Relaxed surfaces of ZrSiSe (P4/nmm)

Miller indices refer to the conventional cell with roughly a = 3.6 Å, c = 8.4 Å. A slab's termination, or an adsorbate's site, needn't be the most stable one. Unless it was free, the lattice is the bulk crystal's, which may come from another functional.

A (001) slab with H added as an adsorbate (HSe4Si4Zr4), relaxed in r2SCAN with the first 8 atoms held:
13
Lattice="3.6038 3.6038 0 -3.6038 3.6038 0 0 0 21.4232" pbc="T T F"
Se -0.901 2.703 6.179
Se 2.703 2.703 6.179
Zr 0.901 0.901 7.306
Zr 0.901 4.505 7.306
Si -0.901 0.901 9.462
Si -2.703 2.703 9.462
Si 0.901 2.703 9.462
Si -0.901 4.505 9.462
H 2.692 4.505 11.028
Zr -0.901 2.761 11.655
Zr -0.901 6.249 11.655
Se -2.693 4.505 12.866
Se 0.891 4.505 12.868

A (001) slab with H added as an adsorbate (HSe4Si4Zr4), relaxed in r2SCAN with the first 8 atoms held:
13
Lattice="3.6038 3.6038 0 -3.6038 3.6038 0 0 0 21.4232" pbc="T T F"
Se -0.901 2.703 6.179
Se 2.703 2.703 6.179
Zr 0.901 0.901 7.306
Zr 0.901 4.505 7.306
Si -0.901 0.901 9.462
Si -2.703 2.703 9.462
Si 0.901 2.703 9.462
Si -0.901 4.505 9.462
Zr -0.902 2.702 11.567
Zr 2.704 2.704 11.567
Se 0.902 0.902 12.731
Se 0.901 4.504 12.812
H 0.907 0.907 14.213
